Relaxed point defects in Sc2Se3 (Fddd)

Each is one defect in a periodic cell, named by the atoms that it adds and removes. Nearby atoms may have rearranged, and its site needn't be the most stable one. Unless it was free, the lattice is the bulk crystal's, which may come from another functional.

Sb in place of one Se atom (SbSc24Se35, charge -1), loosely relaxed in r2SCAN:
60
Lattice="0 -10.8794 0 0 -5.4397 11.5431 -11.5876 -5.4397 0" pbc="T T T"
Se -6.751 -12.203 0.949
Sc -10.619 -14.967 0.968
Se -10.576 -12.283 0.965
Se -2.853 -12.264 1.003
Sc -6.757 -9.514 0.961
Se -10.664 -6.781 0.991
Se -6.719 -6.82 0.989
Se -2.943 -6.763 0.984
Sc -2.903 -4.078 0.974
Sc -4.82 -12.226 2.846
Se -8.715 -14.988 2.861
Sc -8.662 -12.278 2.865
Sc -0.958 -12.238 2.911
Se -8.63 -9.511 2.851
Se -4.854 -9.511 2.877
Se -0.938 -9.531 2.868
Sc -8.692 -6.806 2.85
Sc -4.818 -6.79 2.898
Sc -0.95 -6.806 2.858
Se -4.8 -4.072 2.882
Se -1.013 -4.068 2.875
Se -10.575 -17.664 4.768
Sc -10.632 -14.959 4.792
Se -2.93 -12.27 4.77
Se -6.677 -12.205 4.751
Sc -6.759 -9.518 4.784
Se -6.797 -6.833 4.762
Se -2.883 -6.764 4.764
Sc -2.898 -4.081 4.797
Sb -10.546 -12.115 4.881
Sc -8.692 -17.675 6.734
Sc -4.824 -12.238 6.732
Se -8.736 -14.997 6.787
Se -4.799 -14.93 6.767
Se -8.64 -9.479 6.777
Se -4.868 -9.548 6.765
Se -0.942 -9.511 6.787
Sc -1.013 -6.814 6.755
Se -1.042 -4.09 6.797
Se -10.587 -17.687 8.649
Se -6.787 -17.679 8.648
Sc -6.775 -14.961 8.62
Se -6.731 -12.234 8.646
Sc -10.638 -9.535 8.624
Sc -2.901 -9.516 8.63
Sc -10.636 -14.967 8.687
Sc -2.91 -14.965 8.686
Se -10.674 -12.247 8.7
Se -2.936 -12.237 8.659
Sc -6.757 -9.516 8.678
Se -2.908 -6.802 8.696
Se -8.658 -14.994 10.539
Se -0.935 -14.99 10.542
Se -4.876 -14.921 10.531
Se -8.733 -9.502 10.526
Se -4.798 -9.547 10.54
Se -1.013 -9.501 10.547
Sc -8.686 -17.688 10.571
Sc -4.834 -12.239 10.566
Sc -0.982 -6.806 10.571

Sb in place of one Se atom (SbSc24Se35, charge +2, atomic moments summing to 1.7 μB), relaxed in r2SCAN:
60
Lattice="0 -10.8794 0 0 -5.4397 11.5431 -11.5876 -5.4397 0" pbc="T T T"
Sc -10.725 -14.962 0.827
Sc -6.732 -9.524 0.932
Se -10.553 -12.3 1.021
Se -2.86 -12.261 0.993
Se -6.814 -12.218 1.016
Se -10.66 -6.753 0.981
Se -6.734 -6.828 1.003
Se -2.933 -6.773 0.993
Sc -2.911 -4.079 0.952
Sc -8.732 -6.97 2.823
Sb -8.185 -14.952 2.856
Sc -0.978 -12.253 2.906
Sc -4.801 -12.211 2.857
Sc -8.719 -12.058 2.943
Se -8.654 -9.517 2.883
Se -4.867 -9.515 2.883
Se -0.841 -9.523 2.879
Sc -4.804 -6.816 2.908
Sc -0.977 -6.792 2.857
Se -4.833 -4.073 2.883
Se -1.018 -4.082 2.882
Se -10.565 -17.622 4.748
Se -6.831 -6.805 4.739
Se -10.652 -12.295 4.778
Se -2.934 -12.265 4.772
Se -6.73 -12.195 4.762
Sc -6.729 -9.501 4.837
Se -2.86 -6.774 4.769
Sc -2.908 -4.078 4.811
Sc -10.723 -14.964 4.932
Sc -8.692 -17.684 6.759
Se -8.74 -14.984 6.75
Se -4.813 -14.93 6.751
Sc -4.827 -12.238 6.75
Se -8.657 -9.492 6.762
Se -4.867 -9.541 6.771
Se -0.959 -9.498 6.793
Sc -0.985 -6.787 6.754
Se -1.01 -4.105 6.757
Sc -6.768 -14.951 8.624
Sc -10.633 -9.519 8.598
Se -2.889 -6.797 8.649
Se -10.598 -17.672 8.657
Se -6.789 -17.675 8.654
Sc -2.932 -14.955 8.651
Sc -10.63 -14.948 8.707
Se -10.661 -12.234 8.653
Se -6.733 -12.234 8.655
Se -2.933 -12.237 8.656
Sc -6.768 -9.521 8.683
Sc -2.924 -9.518 8.658
Se -8.657 -14.983 10.545
Se -0.962 -14.982 10.513
Se -4.871 -14.937 10.539
Sc -0.991 -6.816 10.546
Sc -8.691 -17.673 10.55
Sc -4.83 -12.236 10.56
Se -8.739 -9.498 10.555
Se -4.816 -9.545 10.557
Se -1.011 -9.5 10.552

Sb in place of one Se atom (SbSc24Se35, charge +1, atomic moments summing to 1.1 μB), relaxed in r2SCAN:
60
Lattice="0 -10.8794 0 0 -5.4397 11.5431 -11.5876 -5.4397 0" pbc="T T T"
Se -6.697 -12.208 0.895
Sc -6.746 -9.513 0.945
Sc -10.614 -14.956 0.972
Se -10.559 -12.265 1.022
Se -2.839 -12.263 1.012
Se -10.659 -6.772 1
Se -6.728 -6.822 0.985
Se -2.96 -6.771 0.967
Sc -2.912 -4.071 0.951
Sc -8.53 -12.278 2.782
Sc -4.801 -12.229 2.85
Sc -8.68 -6.824 2.838
Sc -1.058 -6.792 2.752
Se -8.723 -14.98 2.899
Sc -0.964 -12.257 2.908
Se -8.638 -9.545 2.863
Se -4.847 -9.512 2.868
Se -0.897 -9.481 2.93
Sc -4.852 -6.794 2.908
Se -4.793 -4.078 2.873
Se -0.989 -4.102 2.894
Se -6.689 -12.216 4.746
Se -2.854 -6.773 4.744
Se -10.584 -17.703 4.768
Sc -10.602 -15.078 4.818
Se -2.923 -12.266 4.764
Sc -6.731 -9.522 4.78
Se -6.804 -6.835 4.768
Sc -2.918 -4.078 4.802
Sb -10.454 -11.979 4.975
Sc -8.694 -17.689 6.737
Sc -4.82 -12.239 6.733
Se -8.673 -9.512 6.75
Se -8.748 -14.975 6.756
Se -4.798 -14.93 6.767
Se -4.873 -9.548 6.771
Se -0.934 -9.474 6.764
Sc -1.126 -6.798 6.847
Se -1.035 -4.107 6.791
Se -6.802 -17.691 8.625
Sc -6.765 -14.959 8.62
Se -6.747 -12.245 8.626
Sc -2.914 -9.529 8.636
Se -10.597 -17.678 8.65
Sc -10.639 -14.962 8.692
Sc -2.917 -14.946 8.694
Se -10.686 -12.236 8.653
Se -2.932 -12.236 8.656
Sc -10.647 -9.51 8.653
Sc -6.766 -9.539 8.68
Se -2.95 -6.796 8.752
Sc -8.686 -17.683 10.548
Se -8.655 -14.991 10.533
Se -4.878 -14.923 10.53
Sc -4.863 -12.239 10.539
Se -4.807 -9.554 10.544
Se -8.733 -9.497 10.535
Se -1.011 -9.496 10.542
Se -0.938 -14.983 10.56
Sc -0.969 -6.799 10.587

Sb in place of one Se atom (SbSc24Se35, charge +3), relaxed in r2SCAN:
60
Lattice="0 -10.8794 0 0 -5.4397 11.5431 -11.5876 -5.4397 0" pbc="T T T"
Se -6.714 -12.254 0.923
Sc -6.7 -9.567 0.892
Se -2.962 -6.803 0.946
Sc -2.973 -4.11 0.879
Sc -10.603 -14.964 0.983
Se -2.837 -12.305 1.019
Se -6.734 -6.879 1.001
Se -10.651 -6.775 1.03
Se -10.539 -12.281 1.051
Sc -1.073 -6.848 2.685
Sc -8.498 -12.32 2.77
Sc -8.649 -6.763 2.845
Sc -4.793 -12.269 2.881
Sc -0.985 -12.178 2.911
Se -8.653 -9.589 2.902
Se -4.86 -9.55 2.865
Sc -4.84 -6.837 2.922
Se -4.79 -4.112 2.865
Se -0.98 -4.113 2.892
Se -8.738 -14.957 2.97
Se -0.873 -9.485 2.974
Sb -10.674 -10.287 4.64
Se -2.793 -6.809 4.729
Se -10.571 -17.696 4.772
Se -2.928 -12.313 4.785
Se -6.737 -12.247 4.767
Sc -6.678 -9.556 4.821
Se -6.779 -6.867 4.769
Sc -2.98 -4.123 4.818
Sc -10.598 -15.13 4.886
Sc -4.833 -12.285 6.745
Sc -8.661 -17.702 6.765
Se -8.745 -14.991 6.763
Se -4.788 -14.98 6.792
Se -4.857 -9.588 6.787
Se -8.659 -9.537 6.774
Se -0.921 -9.484 6.755
Se -0.998 -4.183 6.759
Sc -1.165 -6.852 6.898
Se -6.792 -17.729 8.648
Sc -6.782 -15.001 8.623
Se -10.694 -12.263 8.607
Se -6.753 -12.285 8.636
Sc -2.905 -9.605 8.639
Se -10.593 -17.71 8.65
Sc -10.631 -14.984 8.71
Sc -2.932 -14.983 8.741
Se -2.926 -12.289 8.657
Sc -6.748 -9.583 8.7
Sc -10.623 -9.545 8.718
Se -2.936 -6.832 8.753
Sc -8.697 -17.709 10.541
Se -4.868 -14.971 10.537
Sc -4.872 -12.28 10.538
Se -4.812 -9.586 10.546
Se -8.651 -15.016 10.554
Se -0.937 -15.01 10.578
Se -8.714 -9.53 10.562
Se -1.016 -9.532 10.557
Sc -0.938 -6.831 10.611

Sb in place of one Se atom (SbSc24Se35, atomic moments summing to 0.6 μB), relaxed in r2SCAN:
60
Lattice="0 -10.8794 0 0 -5.4397 11.5431 -11.5876 -5.4397 0" pbc="T T T"
Se -6.721 -12.206 0.919
Sc -10.616 -14.96 0.975
Se -10.561 -12.275 0.974
Se -2.849 -12.249 1.015
Sc -6.75 -9.514 0.956
Se -10.667 -6.773 1.007
Se -6.726 -6.823 0.993
Se -2.956 -6.758 0.976
Sc -2.915 -4.069 0.964
Sc -8.594 -12.28 2.81
Sc -0.996 -6.748 2.797
Se -8.713 -14.982 2.886
Sc -4.813 -12.222 2.851
Sc -0.966 -12.228 2.917
Se -8.637 -9.533 2.866
Se -4.848 -9.51 2.873
Se -0.887 -9.464 2.936
Sc -8.687 -6.82 2.852
Sc -4.831 -6.786 2.905
Se -4.802 -4.07 2.883
Se -1.014 -4.043 2.873
Se -6.683 -12.212 4.75
Se -10.573 -17.682 4.779
Sc -10.579 -15.028 4.841
Se -2.929 -12.264 4.773
Sc -6.739 -9.525 4.782
Se -6.802 -6.84 4.768
Se -2.872 -6.764 4.751
Sc -2.909 -4.077 4.8
Sb -10.551 -12.102 4.872
Sc -8.688 -17.693 6.749
Sc -4.824 -12.241 6.735
Se -8.719 -15.011 6.798
Se -4.792 -14.932 6.772
Se -4.871 -9.551 6.771
Se -8.665 -9.518 6.755
Se -0.932 -9.496 6.779
Sc -1.078 -6.813 6.806
Se -1.026 -4.112 6.79
Se -6.785 -17.7 8.64
Sc -6.758 -14.968 8.632
Se -6.736 -12.247 8.643
Sc -10.639 -9.532 8.645
Sc -2.908 -9.522 8.638
Se -10.593 -17.692 8.652
Sc -10.631 -14.967 8.699
Sc -2.908 -14.952 8.694
Se -10.688 -12.249 8.693
Se -2.932 -12.237 8.658
Sc -6.766 -9.537 8.678
Se -2.931 -6.8 8.728
Se -8.65 -14.997 10.541
Se -4.867 -14.923 10.539
Se -8.731 -9.506 10.537
Se -4.809 -9.548 10.538
Se -1.016 -9.498 10.55
Sc -8.683 -17.692 10.556
Se -0.935 -14.984 10.556
Sc -4.845 -12.236 10.559
Sc -0.978 -6.802 10.585
